Relaxed surfaces of Ag6GeSO8 (I41/amd)

Miller indices refer to the conventional cell with roughly a = 7.1 Å, c = 18.1 Å. A slab's termination, or an adsorbate's site, needn't be the most stable one. Unless it was free, the lattice is the bulk crystal's, which may come from another functional.

A (101) slab with N added as an adsorbate (24 Ag, 4 Ge, 1 N, 32 O and 4 S atoms, net moment 1.3 μB), relaxed in RPBE with the first 47 atoms held:
65
Lattice="7.2634 0 0 -3.6317 10.0975 0 0 0 27.9547" pbc="T T F"
O 5.542 1.933 5.696
O 3.879 0.2 6.182
O 2.653 9.735 6.22
S 5.271 0.673 6.532
Ag -0.38 3.24 6.671
Ag 1.937 1.222 7.064
O 1.787 6.856 7.512
Ag -0.014 8.036 7.899
Ag 3.576 8.066 7.9
O 5.321 1.051 8.009
O 3.309 4.397 8.23
O 0.307 4.464 8.259
O -1.844 9.228 8.392
Ge 1.853 5.38 8.525
Ag -1.927 5.486 8.716
Ag 0.357 2.489 9.427
Ag 3.308 2.53 9.369
Ag 1.785 9.56 9.972
Ge -1.831 9.704 10.144
O 1.791 5.827 10.289
O 0.323 0.56 10.536
O 3.258 0.608 10.499
O 5.481 3.45 10.493
Ag -0.029 6.99 10.719
Ag 3.612 7.017 10.737
O -1.817 8.221 11.168
Ag 1.839 3.841 11.799
S 5.474 3.914 11.931
O -0.561 4.746 12.193
O 4.24 4.745 12.18
O 1.794 9.644 12.611
Ag 0.325 1.102 12.748
Ag 3.306 1.158 12.707
O 5.469 2.714 12.844
O 0.561 7.612 13.262
O 3.024 7.613 13.275
S 1.79 8.444 13.524
Ag -1.839 8.517 13.656
O 1.817 4.137 14.286
Ag 3.651 5.341 14.717
Ag 0.029 5.368 14.736
O 3.308 1.701 14.919
O 0.373 1.653 14.956
O 1.783 8.908 14.962
O -1.791 6.531 15.166
Ge 1.831 2.654 15.31
Ag 5.478 2.798 15.482
Ag -3.257 9.85 16.047
Ag -0.249 9.857 16.068
Ag 1.968 6.468 16.693
Ge -2.033 6.898 16.923
O 1.81 3.038 17.096
O 3.898 8.012 17.186
O 5.337 1.126 17.299
Ag 3.621 4.179 17.57
Ag -0.06 4.296 17.58
O -0.524 7.946 17.616
O -1.964 5.473 17.96
N 0.547 7.305 18.119
Ag 1.819 0.963 18.435
S 5.353 1.388 18.797
O 5.629 2.817 19.082
Ag 1.833 8.606 19.21
O 6.47 0.521 19.413
O 4.035 0.942 19.391

A (101) slab with N added as an adsorbate (24 Ag, 4 Ge, 1 N, 32 O and 4 S atoms, net moment 1 μB), relaxed in RPBE with the first 47 atoms held:
65
Lattice="7.2634 0 0 -3.6317 10.0975 0 0 0 27.9547" pbc="T T F"
O 5.542 1.933 5.696
O 3.879 0.2 6.182
O 2.653 9.735 6.22
S 5.271 0.673 6.532
Ag -0.38 3.24 6.671
Ag 1.937 1.222 7.064
O 1.787 6.856 7.512
Ag -0.014 8.036 7.899
Ag 3.576 8.066 7.9
O 5.321 1.051 8.009
O 3.309 4.397 8.23
O 0.307 4.464 8.259
O -1.844 9.228 8.392
Ge 1.853 5.38 8.525
Ag -1.927 5.486 8.716
Ag 0.357 2.489 9.427
Ag 3.308 2.53 9.369
Ag 1.785 9.56 9.972
Ge -1.831 9.704 10.144
O 1.791 5.827 10.289
O 0.323 0.56 10.536
O 3.258 0.608 10.499
O 5.481 3.45 10.493
Ag -0.029 6.99 10.719
Ag 3.612 7.017 10.737
O -1.817 8.221 11.168
Ag 1.839 3.841 11.799
S 5.474 3.914 11.931
O -0.561 4.746 12.193
O 4.24 4.745 12.18
O 1.794 9.644 12.611
Ag 0.325 1.102 12.748
Ag 3.306 1.158 12.707
O 5.469 2.714 12.844
O 0.561 7.612 13.262
O 3.024 7.613 13.275
S 1.79 8.444 13.524
Ag -1.839 8.517 13.656
O 1.817 4.137 14.286
Ag 3.651 5.341 14.717
Ag 0.029 5.368 14.736
O 3.308 1.701 14.919
O 0.373 1.653 14.956
O 1.783 8.908 14.962
O -1.791 6.531 15.166
Ge 1.831 2.654 15.31
Ag 5.478 2.798 15.482
Ag -3.214 9.815 15.916
Ag -0.308 9.801 15.908
Ag 1.911 6.819 16.687
Ge -1.74 6.988 16.932
O 1.53 2.817 17.177
O -0.207 7.898 17.221
O 4.072 8.051 17.22
O 5.258 1.564 17.865
N 1.668 3.924 17.935
Ag 3.521 4.791 17.891
O -1.818 5.605 18.023
Ag -0.161 9.363 18.808
Ag 3.708 9.48 18.819
Ag -0.19 4.179 18.958
S 5.249 1.667 19.366
O 5.231 3.095 19.831
O 4.003 1.001 19.937
O 6.49 0.993 19.945

A (101) slab with N added as an adsorbate (24 Ag, 4 Ge, 1 N, 32 O and 4 S atoms, net moment 1.3 μB), relaxed in RPBE with the first 47 atoms held:
65
Lattice="7.2634 0 0 -3.6317 10.0975 0 0 0 27.9547" pbc="T T F"
O 5.542 1.933 5.696
O 3.879 0.2 6.182
O 2.653 9.735 6.22
S 5.271 0.673 6.532
Ag -0.38 3.24 6.671
Ag 1.937 1.222 7.064
O 1.787 6.856 7.512
Ag -0.014 8.036 7.899
Ag 3.576 8.066 7.9
O 5.321 1.051 8.009
O 3.309 4.397 8.23
O 0.307 4.464 8.259
O -1.844 9.228 8.392
Ge 1.853 5.38 8.525
Ag -1.927 5.486 8.716
Ag 0.357 2.489 9.427
Ag 3.308 2.53 9.369
Ag 1.785 9.56 9.972
Ge -1.831 9.704 10.144
O 1.791 5.827 10.289
O 0.323 0.56 10.536
O 3.258 0.608 10.499
O 5.481 3.45 10.493
Ag -0.029 6.99 10.719
Ag 3.612 7.017 10.737
O -1.817 8.221 11.168
Ag 1.839 3.841 11.799
S 5.474 3.914 11.931
O -0.561 4.746 12.193
O 4.24 4.745 12.18
O 1.794 9.644 12.611
Ag 0.325 1.102 12.748
Ag 3.306 1.158 12.707
O 5.469 2.714 12.844
O 0.561 7.612 13.262
O 3.024 7.613 13.275
S 1.79 8.444 13.524
Ag -1.839 8.517 13.656
O 1.817 4.137 14.286
Ag 3.651 5.341 14.717
Ag 0.029 5.368 14.736
O 3.308 1.701 14.919
O 0.373 1.653 14.956
O 1.783 8.908 14.962
O -1.791 6.531 15.166
Ge 1.831 2.654 15.31
Ag 5.478 2.798 15.482
Ag -0.337 9.754 15.861
Ag -3.279 9.833 16.105
Ag 1.904 6.653 16.709
Ge -2.05 6.827 16.919
O 1.835 3.118 17.052
O 3.852 7.903 17.225
O -0.423 7.767 17.436
Ag 3.608 4.185 17.545
Ag -0.004 4.247 17.593
O -1.919 5.378 17.926
O 6.073 0.999 18.003
N -0.556 8.255 18.724
Ag -2.036 9.662 19.114
S 6.458 1.567 19.352
O 6.136 3.008 19.454
O 0.69 1.397 19.594
Ag 0.948 9.339 19.59
O 5.731 0.785 20.445

A (101) slab with N added as an adsorbate (24 Ag, 4 Ge, 1 N, 32 O and 4 S atoms, net moment 1.2 μB), relaxed in RPBE with the first 47 atoms held:
65
Lattice="7.2634 0 0 -3.6317 10.0975 0 0 0 27.9547" pbc="T T F"
O 5.542 1.933 5.696
O 3.879 0.2 6.182
O 2.653 9.735 6.22
S 5.271 0.673 6.532
Ag -0.38 3.24 6.671
Ag 1.937 1.222 7.064
O 1.787 6.856 7.512
Ag -0.014 8.036 7.899
Ag 3.576 8.066 7.9
O 5.321 1.051 8.009
O 3.309 4.397 8.23
O 0.307 4.464 8.259
O -1.844 9.228 8.392
Ge 1.853 5.38 8.525
Ag -1.927 5.486 8.716
Ag 0.357 2.489 9.427
Ag 3.308 2.53 9.369
Ag 1.785 9.56 9.972
Ge -1.831 9.704 10.144
O 1.791 5.827 10.289
O 0.323 0.56 10.536
O 3.258 0.608 10.499
O 5.481 3.45 10.493
Ag -0.029 6.99 10.719
Ag 3.612 7.017 10.737
O -1.817 8.221 11.168
Ag 1.839 3.841 11.799
S 5.474 3.914 11.931
O -0.561 4.746 12.193
O 4.24 4.745 12.18
O 1.794 9.644 12.611
Ag 0.325 1.102 12.748
Ag 3.306 1.158 12.707
O 5.469 2.714 12.844
O 0.561 7.612 13.262
O 3.024 7.613 13.275
S 1.79 8.444 13.524
Ag -1.839 8.517 13.656
O 1.817 4.137 14.286
Ag 3.651 5.341 14.717
Ag 0.029 5.368 14.736
O 3.308 1.701 14.919
O 0.373 1.653 14.956
O 1.783 8.908 14.962
O -1.791 6.531 15.166
Ge 1.831 2.654 15.31
Ag 5.478 2.798 15.482
Ag -0.137 9.803 15.975
Ag -3.079 9.917 16.118
Ge -1.949 6.763 16.934
O 1.792 2.996 17.082
N 0.669 6.205 17.294
O 5.556 1.156 17.409
Ag 2.541 7.063 17.357
O -2.893 8.191 17.422
Ag 3.523 4.172 17.53
O -0.211 7.275 17.509
Ag -0.072 4.179 17.967
O 5.176 5.375 18.012
Ag 2.246 0.994 18.287
Ag 0.599 8.875 18.749
S 5.486 1.477 18.89
O 4.181 2.158 19.212
O -0.607 2.315 19.302
O 5.565 0.161 19.672

A (101) slab with N added as an adsorbate (24 Ag, 4 Ge, 1 N, 32 O and 4 S atoms, net moment 1.1 μB), relaxed in RPBE with the first 47 atoms held:
65
Lattice="7.2634 0 0 -3.6317 10.0975 0 0 0 27.9547" pbc="T T F"
O 5.542 1.933 5.696
O 3.879 0.2 6.182
O 2.653 9.735 6.22
S 5.271 0.673 6.532
Ag -0.38 3.24 6.671
Ag 1.937 1.222 7.064
O 1.787 6.856 7.512
Ag -0.014 8.036 7.899
Ag 3.576 8.066 7.9
O 5.321 1.051 8.009
O 3.309 4.397 8.23
O 0.307 4.464 8.259
O -1.844 9.228 8.392
Ge 1.853 5.38 8.525
Ag -1.927 5.486 8.716
Ag 0.357 2.489 9.427
Ag 3.308 2.53 9.369
Ag 1.785 9.56 9.972
Ge -1.831 9.704 10.144
O 1.791 5.827 10.289
O 0.323 0.56 10.536
O 3.258 0.608 10.499
O 5.481 3.45 10.493
Ag -0.029 6.99 10.719
Ag 3.612 7.017 10.737
O -1.817 8.221 11.168
Ag 1.839 3.841 11.799
S 5.474 3.914 11.931
O -0.561 4.746 12.193
O 4.24 4.745 12.18
O 1.794 9.644 12.611
Ag 0.325 1.102 12.748
Ag 3.306 1.158 12.707
O 5.469 2.714 12.844
O 0.561 7.612 13.262
O 3.024 7.613 13.275
S 1.79 8.444 13.524
Ag -1.839 8.517 13.656
O 1.817 4.137 14.286
Ag 3.651 5.341 14.717
Ag 0.029 5.368 14.736
O 3.308 1.701 14.919
O 0.373 1.653 14.956
O 1.783 8.908 14.962
O -1.791 6.531 15.166
Ge 1.831 2.654 15.31
Ag 5.478 2.798 15.482
Ag -3.277 9.889 15.991
Ag -0.41 9.885 16.008
Ag 1.753 7.139 16.604
Ge -1.969 7.063 16.91
O 1.924 2.933 17.088
O 3.883 8.123 17.103
O -0.421 7.964 17.26
O 5.526 1.179 17.498
Ag 3.46 4.321 17.803
N 1.747 5.511 17.865
O 5.15 5.677 18.013
Ag 1.503 1.059 18.343
Ag -0.088 4.708 18.369
S 5.575 1.656 18.927
O 5.41 3.166 18.95
Ag 0.039 9.336 18.851
O -0.412 1.265 19.599
O 4.405 1.069 19.718

A (101) slab with N added as an adsorbate (24 Ag, 4 Ge, 1 N, 32 O and 4 S atoms, net moment 0.2 μB), relaxed in RPBE with the first 47 atoms held:
65
Lattice="7.2634 0 0 -3.6317 10.0975 0 0 0 27.9547" pbc="T T F"
O 5.542 1.933 5.696
O 3.879 0.2 6.182
O 2.653 9.735 6.22
S 5.271 0.673 6.532
Ag -0.38 3.24 6.671
Ag 1.937 1.222 7.064
O 1.787 6.856 7.512
Ag -0.014 8.036 7.899
Ag 3.576 8.066 7.9
O 5.321 1.051 8.009
O 3.309 4.397 8.23
O 0.307 4.464 8.259
O -1.844 9.228 8.392
Ge 1.853 5.38 8.525
Ag -1.927 5.486 8.716
Ag 0.357 2.489 9.427
Ag 3.308 2.53 9.369
Ag 1.785 9.56 9.972
Ge -1.831 9.704 10.144
O 1.791 5.827 10.289
O 0.323 0.56 10.536
O 3.258 0.608 10.499
O 5.481 3.45 10.493
Ag -0.029 6.99 10.719
Ag 3.612 7.017 10.737
O -1.817 8.221 11.168
Ag 1.839 3.841 11.799
S 5.474 3.914 11.931
O -0.561 4.746 12.193
O 4.24 4.745 12.18
O 1.794 9.644 12.611
Ag 0.325 1.102 12.748
Ag 3.306 1.158 12.707
O 5.469 2.714 12.844
O 0.561 7.612 13.262
O 3.024 7.613 13.275
S 1.79 8.444 13.524
Ag -1.839 8.517 13.656
O 1.817 4.137 14.286
Ag 3.651 5.341 14.717
Ag 0.029 5.368 14.736
O 3.308 1.701 14.919
O 0.373 1.653 14.956
O 1.783 8.908 14.962
O -1.791 6.531 15.166
Ge 1.831 2.654 15.31
Ag 5.478 2.798 15.482
Ag -3.307 9.758 15.98
Ag -0.353 9.835 16.019
Ag 1.9 6.807 16.719
Ge -1.863 6.965 16.935
O 1.834 3.072 17.099
O -0.301 7.871 17.245
O 3.927 7.932 17.21
Ag -0.022 4.297 17.496
Ag 3.657 4.282 17.504
O -1.833 5.466 17.941
Ag 1.652 0.897 18.213
O 5.684 2.094 18.831
Ag 0.309 9.12 18.867
O 0.153 0.719 19.999
S 6.02 1.278 20.03
O 4.978 0.208 20.331
N 5.989 2.576 21.781
O 5.18 2.267 22.557

A (101) slab (24 Ag, 4 Ge, 32 O and 4 S atoms), relaxed in RPBE with the first 47 atoms held:
64
Lattice="7.2634 0 0 -3.6317 10.0975 0 0 0 27.9547" pbc="T T F"
O 5.542 1.933 5.696
O 3.879 0.2 6.182
O 2.653 9.735 6.22
S 5.271 0.673 6.532
Ag -0.38 3.24 6.671
Ag 1.937 1.222 7.064
O 1.787 6.856 7.512
Ag -0.014 8.036 7.899
Ag 3.576 8.066 7.9
O 5.321 1.051 8.009
O 3.309 4.397 8.23
O 0.307 4.464 8.259
O -1.844 9.228 8.392
Ge 1.853 5.38 8.525
Ag -1.927 5.486 8.716
Ag 0.357 2.489 9.427
Ag 3.308 2.53 9.369
Ag 1.785 9.56 9.972
Ge -1.831 9.704 10.144
O 1.791 5.827 10.289
O 0.323 0.56 10.536
O 3.258 0.608 10.499
O 5.481 3.45 10.493
Ag -0.029 6.99 10.719
Ag 3.612 7.017 10.737
O -1.817 8.221 11.168
Ag 1.839 3.841 11.799
S 5.474 3.914 11.931
O -0.561 4.746 12.193
O 4.24 4.745 12.18
O 1.794 9.644 12.611
Ag 0.325 1.102 12.748
Ag 3.306 1.158 12.707
O 5.469 2.714 12.844
O 0.561 7.612 13.262
O 3.024 7.613 13.275
S 1.79 8.444 13.524
Ag -1.839 8.517 13.656
O 1.817 4.137 14.286
Ag 3.651 5.341 14.717
Ag 0.029 5.368 14.736
O 3.308 1.701 14.919
O 0.373 1.653 14.956
O 1.783 8.908 14.962
O -1.791 6.531 15.166
Ge 1.831 2.654 15.31
Ag 5.478 2.798 15.482
Ag -0.316 9.844 16.022
Ag -3.254 9.869 16.141
Ag 1.965 6.903 16.726
Ge -1.846 6.974 16.931
O 1.82 3.15 17.057
O -0.273 7.839 17.189
O 3.989 7.992 17.236
O 5.566 1.154 17.408
Ag 3.644 4.333 17.539
Ag -0.06 4.276 17.564
O -1.84 5.501 17.955
Ag 2.129 1.225 18.47
Ag 0.496 8.979 18.796
S 5.507 1.534 18.882
O 4.242 2.33 19.13
O -0.538 2.295 19.273
O 5.452 0.256 19.725

A (101) slab with O added as an adsorbate (24 Ag, 4 Ge, 33 O and 4 S atoms), relaxed in RPBE with the first 47 atoms held:
65
Lattice="7.2634 0 0 -3.6317 10.0975 0 0 0 27.9547" pbc="T T F"
O 5.542 1.933 5.696
O 3.879 0.2 6.182
O 2.653 9.735 6.22
S 5.271 0.673 6.532
Ag -0.38 3.24 6.671
Ag 1.937 1.222 7.064
O 1.787 6.856 7.512
Ag -0.014 8.036 7.899
Ag 3.576 8.066 7.9
O 5.321 1.051 8.009
O 3.309 4.397 8.23
O 0.307 4.464 8.259
O -1.844 9.228 8.392
Ge 1.853 5.38 8.525
Ag -1.927 5.486 8.716
Ag 0.357 2.489 9.427
Ag 3.308 2.53 9.369
Ag 1.785 9.56 9.972
Ge -1.831 9.704 10.144
O 1.791 5.827 10.289
O 0.323 0.56 10.536
O 3.258 0.608 10.499
O 5.481 3.45 10.493
Ag -0.029 6.99 10.719
Ag 3.612 7.017 10.737
O -1.817 8.221 11.168
Ag 1.839 3.841 11.799
S 5.474 3.914 11.931
O -0.561 4.746 12.193
O 4.24 4.745 12.18
O 1.794 9.644 12.611
Ag 0.325 1.102 12.748
Ag 3.306 1.158 12.707
O 5.469 2.714 12.844
O 0.561 7.612 13.262
O 3.024 7.613 13.275
S 1.79 8.444 13.524
Ag -1.839 8.517 13.656
O 1.817 4.137 14.286
Ag 3.651 5.341 14.717
Ag 0.029 5.368 14.736
O 3.308 1.701 14.919
O 0.373 1.653 14.956
O 1.783 8.908 14.962
O -1.791 6.531 15.166
Ge 1.831 2.654 15.31
Ag 5.478 2.798 15.482
Ag -3.236 9.784 16.039
Ag -0.337 9.803 15.966
Ge -1.826 6.937 16.932
Ag 1.9 7.018 16.913
O 1.799 3.14 17.05
O 3.988 7.934 17.24
O -0.304 7.881 17.262
Ag 0.007 4.279 17.468
Ag 3.663 4.226 17.562
O -1.771 5.416 17.902
Ag -0.597 9.255 18.925
O 5.073 1.184 19.007
O 3.948 3.186 19.945
S 4.722 1.966 20.206
O 2.57 0.529 20.499
Ag 0.674 1.477 20.915
O 5.869 2.187 21.143
O 3.794 0.99 21.202

A (101) slab with O added as an adsorbate (24 Ag, 4 Ge, 33 O and 4 S atoms), relaxed in RPBE with the first 47 atoms held:
65
Lattice="7.2634 0 0 -3.6317 10.0975 0 0 0 27.9547" pbc="T T F"
O 5.542 1.933 5.696
O 3.879 0.2 6.182
O 2.653 9.735 6.22
S 5.271 0.673 6.532
Ag -0.38 3.24 6.671
Ag 1.937 1.222 7.064
O 1.787 6.856 7.512
Ag -0.014 8.036 7.899
Ag 3.576 8.066 7.9
O 5.321 1.051 8.009
O 3.309 4.397 8.23
O 0.307 4.464 8.259
O -1.844 9.228 8.392
Ge 1.853 5.38 8.525
Ag -1.927 5.486 8.716
Ag 0.357 2.489 9.427
Ag 3.308 2.53 9.369
Ag 1.785 9.56 9.972
Ge -1.831 9.704 10.144
O 1.791 5.827 10.289
O 0.323 0.56 10.536
O 3.258 0.608 10.499
O 5.481 3.45 10.493
Ag -0.029 6.99 10.719
Ag 3.612 7.017 10.737
O -1.817 8.221 11.168
Ag 1.839 3.841 11.799
S 5.474 3.914 11.931
O -0.561 4.746 12.193
O 4.24 4.745 12.18
O 1.794 9.644 12.611
Ag 0.325 1.102 12.748
Ag 3.306 1.158 12.707
O 5.469 2.714 12.844
O 0.561 7.612 13.262
O 3.024 7.613 13.275
S 1.79 8.444 13.524
Ag -1.839 8.517 13.656
O 1.817 4.137 14.286
Ag 3.651 5.341 14.717
Ag 0.029 5.368 14.736
O 3.308 1.701 14.919
O 0.373 1.653 14.956
O 1.783 8.908 14.962
O -1.791 6.531 15.166
Ge 1.831 2.654 15.31
Ag 5.478 2.798 15.482
Ag -3.248 9.886 16.041
Ag -0.391 9.91 16.08
Ag 1.815 7.228 16.52
Ge -1.932 6.995 16.924
O 1.877 2.942 17.099
O -0.396 7.93 17.237
O 3.947 8.089 17.158
O 5.544 1.192 17.457
Ag 0.059 4.592 17.713
O 2.065 5.609 17.721
Ag 3.533 4.214 17.843
O -1.959 5.524 17.955
Ag 1.613 0.992 18.402
S 5.577 1.618 18.909
Ag 0.265 9.149 18.856
O 4.579 2.718 19.141
O -0.313 2.071 19.302
O 5.197 0.443 19.806

A (101) slab with O added as an adsorbate (24 Ag, 4 Ge, 33 O and 4 S atoms), relaxed in RPBE with the first 47 atoms held:
65
Lattice="7.2634 0 0 -3.6317 10.0975 0 0 0 27.9547" pbc="T T F"
O 5.542 1.933 5.696
O 3.879 0.2 6.182
O 2.653 9.735 6.22
S 5.271 0.673 6.532
Ag -0.38 3.24 6.671
Ag 1.937 1.222 7.064
O 1.787 6.856 7.512
Ag -0.014 8.036 7.899
Ag 3.576 8.066 7.9
O 5.321 1.051 8.009
O 3.309 4.397 8.23
O 0.307 4.464 8.259
O -1.844 9.228 8.392
Ge 1.853 5.38 8.525
Ag -1.927 5.486 8.716
Ag 0.357 2.489 9.427
Ag 3.308 2.53 9.369
Ag 1.785 9.56 9.972
Ge -1.831 9.704 10.144
O 1.791 5.827 10.289
O 0.323 0.56 10.536
O 3.258 0.608 10.499
O 5.481 3.45 10.493
Ag -0.029 6.99 10.719
Ag 3.612 7.017 10.737
O -1.817 8.221 11.168
Ag 1.839 3.841 11.799
S 5.474 3.914 11.931
O -0.561 4.746 12.193
O 4.24 4.745 12.18
O 1.794 9.644 12.611
Ag 0.325 1.102 12.748
Ag 3.306 1.158 12.707
O 5.469 2.714 12.844
O 0.561 7.612 13.262
O 3.024 7.613 13.275
S 1.79 8.444 13.524
Ag -1.839 8.517 13.656
O 1.817 4.137 14.286
Ag 3.651 5.341 14.717
Ag 0.029 5.368 14.736
O 3.308 1.701 14.919
O 0.373 1.653 14.956
O 1.783 8.908 14.962
O -1.791 6.531 15.166
Ge 1.831 2.654 15.31
Ag 5.478 2.798 15.482
Ag -0.352 9.806 15.94
Ag -3.247 9.794 16.047
Ag 1.941 6.9 16.757
Ge -1.832 6.956 16.935
O 1.797 3.159 17.04
O -0.294 7.894 17.198
O 3.976 7.937 17.235
Ag 0.005 4.296 17.467
Ag 3.7 4.205 17.586
O -1.763 5.449 17.926
O 6.123 1.415 18.548
Ag 0.404 9.004 18.888
O 3.593 2.489 19.41
S 5.782 1.335 19.97
Ag 1.709 2.054 20.294
O 5.116 0.049 20.364
O 4.747 2.549 20.357
O -0.373 1.644 20.916

A (101) slab with CO added as an adsorbate (24 Ag, 1 C, 4 Ge, 33 O and 4 S atoms), relaxed in RPBE with the first 47 atoms held:
66
Lattice="7.2634 0 0 -3.6317 10.0975 0 0 0 27.9547" pbc="T T F"
O 5.542 1.933 5.696
O 3.879 0.2 6.182
O 2.653 9.735 6.22
S 5.271 0.673 6.532
Ag -0.38 3.24 6.671
Ag 1.937 1.222 7.064
O 1.787 6.856 7.512
Ag -0.014 8.036 7.899
Ag 3.576 8.066 7.9
O 5.321 1.051 8.009
O 3.309 4.397 8.23
O 0.307 4.464 8.259
O -1.844 9.228 8.392
Ge 1.853 5.38 8.525
Ag -1.927 5.486 8.716
Ag 0.357 2.489 9.427
Ag 3.308 2.53 9.369
Ag 1.785 9.56 9.972
Ge -1.831 9.704 10.144
O 1.791 5.827 10.289
O 0.323 0.56 10.536
O 3.258 0.608 10.499
O 5.481 3.45 10.493
Ag -0.029 6.99 10.719
Ag 3.612 7.017 10.737
O -1.817 8.221 11.168
Ag 1.839 3.841 11.799
S 5.474 3.914 11.931
O -0.561 4.746 12.193
O 4.24 4.745 12.18
O 1.794 9.644 12.611
Ag 0.325 1.102 12.748
Ag 3.306 1.158 12.707
O 5.469 2.714 12.844
O 0.561 7.612 13.262
O 3.024 7.613 13.275
S 1.79 8.444 13.524
Ag -1.839 8.517 13.656
O 1.817 4.137 14.286
Ag 3.651 5.341 14.717
Ag 0.029 5.368 14.736
O 3.308 1.701 14.919
O 0.373 1.653 14.956
O 1.783 8.908 14.962
O -1.791 6.531 15.166
Ge 1.831 2.654 15.31
Ag 5.478 2.798 15.482
Ag -0.327 9.822 15.957
Ag -3.24 9.844 16.051
Ag 1.982 6.909 16.729
Ge -1.823 6.997 16.925
O 1.811 3.106 17.08
O -0.244 7.855 17.172
O 4.012 8.022 17.226
O 5.474 1.395 17.501
Ag -0.053 4.31 17.549
Ag 3.614 4.389 17.531
O -1.839 5.532 17.952
Ag 0.57 9.049 18.74
Ag 1.951 1.449 18.764
S 5.341 1.761 18.968
O 4.035 2.507 19.183
O -0.776 2.581 19.427
O 5.303 0.463 19.78
C -2.428 10.073 20.006
O -2.702 9.32 20.816

A (101) slab with CO added as an adsorbate (24 Ag, 1 C, 4 Ge, 33 O and 4 S atoms), relaxed in RPBE with the first 47 atoms held:
66
Lattice="7.2634 0 0 -3.6317 10.0975 0 0 0 27.9547" pbc="T T F"
O 5.542 1.933 5.696
O 3.879 0.2 6.182
O 2.653 9.735 6.22
S 5.271 0.673 6.532
Ag -0.38 3.24 6.671
Ag 1.937 1.222 7.064
O 1.787 6.856 7.512
Ag -0.014 8.036 7.899
Ag 3.576 8.066 7.9
O 5.321 1.051 8.009
O 3.309 4.397 8.23
O 0.307 4.464 8.259
O -1.844 9.228 8.392
Ge 1.853 5.38 8.525
Ag -1.927 5.486 8.716
Ag 0.357 2.489 9.427
Ag 3.308 2.53 9.369
Ag 1.785 9.56 9.972
Ge -1.831 9.704 10.144
O 1.791 5.827 10.289
O 0.323 0.56 10.536
O 3.258 0.608 10.499
O 5.481 3.45 10.493
Ag -0.029 6.99 10.719
Ag 3.612 7.017 10.737
O -1.817 8.221 11.168
Ag 1.839 3.841 11.799
S 5.474 3.914 11.931
O -0.561 4.746 12.193
O 4.24 4.745 12.18
O 1.794 9.644 12.611
Ag 0.325 1.102 12.748
Ag 3.306 1.158 12.707
O 5.469 2.714 12.844
O 0.561 7.612 13.262
O 3.024 7.613 13.275
S 1.79 8.444 13.524
Ag -1.839 8.517 13.656
O 1.817 4.137 14.286
Ag 3.651 5.341 14.717
Ag 0.029 5.368 14.736
O 3.308 1.701 14.919
O 0.373 1.653 14.956
O 1.783 8.908 14.962
O -1.791 6.531 15.166
Ge 1.831 2.654 15.31
Ag 5.478 2.798 15.482
Ag -0.276 9.805 15.978
Ag -3.219 9.866 16.122
Ag 1.996 6.886 16.765
Ge -1.811 6.972 16.934
O 1.781 3.15 17.053
O -0.217 7.8 17.186
O 4.033 8.013 17.243
Ag -0.068 4.286 17.5
Ag 3.616 4.334 17.565
O 5.904 1.831 17.962
O -1.838 5.495 17.953
Ag 2.188 1.078 18.285
Ag 0.487 9.075 18.755
O 3.84 2.378 19.264
S 5.294 1.851 19.383
O 5.198 0.388 19.894
C 3.736 8.322 21.25
O -2.611 9.055 21.193
O 2.828 7.579 21.307

A (101) slab with O added as an adsorbate (24 Ag, 4 Ge, 33 O and 4 S atoms), relaxed in RPBE with the first 47 atoms held:
65
Lattice="7.2634 0 0 -3.6317 10.0975 0 0 0 27.9547" pbc="T T F"
O 5.542 1.933 5.696
O 3.879 0.2 6.182
O 2.653 9.735 6.22
S 5.271 0.673 6.532
Ag -0.38 3.24 6.671
Ag 1.937 1.222 7.064
O 1.787 6.856 7.512
Ag -0.014 8.036 7.899
Ag 3.576 8.066 7.9
O 5.321 1.051 8.009
O 3.309 4.397 8.23
O 0.307 4.464 8.259
O -1.844 9.228 8.392
Ge 1.853 5.38 8.525
Ag -1.927 5.486 8.716
Ag 0.357 2.489 9.427
Ag 3.308 2.53 9.369
Ag 1.785 9.56 9.972
Ge -1.831 9.704 10.144
O 1.791 5.827 10.289
O 0.323 0.56 10.536
O 3.258 0.608 10.499
O 5.481 3.45 10.493
Ag -0.029 6.99 10.719
Ag 3.612 7.017 10.737
O -1.817 8.221 11.168
Ag 1.839 3.841 11.799
S 5.474 3.914 11.931
O -0.561 4.746 12.193
O 4.24 4.745 12.18
O 1.794 9.644 12.611
Ag 0.325 1.102 12.748
Ag 3.306 1.158 12.707
O 5.469 2.714 12.844
O 0.561 7.612 13.262
O 3.024 7.613 13.275
S 1.79 8.444 13.524
Ag -1.839 8.517 13.656
O 1.817 4.137 14.286
Ag 3.651 5.341 14.717
Ag 0.029 5.368 14.736
O 3.308 1.701 14.919
O 0.373 1.653 14.956
O 1.783 8.908 14.962
O -1.791 6.531 15.166
Ge 1.831 2.654 15.31
Ag 5.478 2.798 15.482
Ag -3.25 9.88 16.01
Ag -0.399 9.878 16.048
Ag 1.772 7.267 16.659
Ge -1.954 7.021 16.913
O 1.903 2.956 17.095
O 3.913 8.098 17.124
O -0.435 7.947 17.304
O 5.409 0.437 17.61
Ag 3.557 4.229 17.751
Ag 0.051 4.785 17.845
O 2.063 5.602 17.87
O 5.235 5.596 17.998
O 5.326 2.844 18.112
Ag 1.338 1.189 18.409
S 5.388 1.432 18.725
Ag -0.277 9.299 19.02
O 4.161 1.225 19.599
O 6.617 1.351 19.572
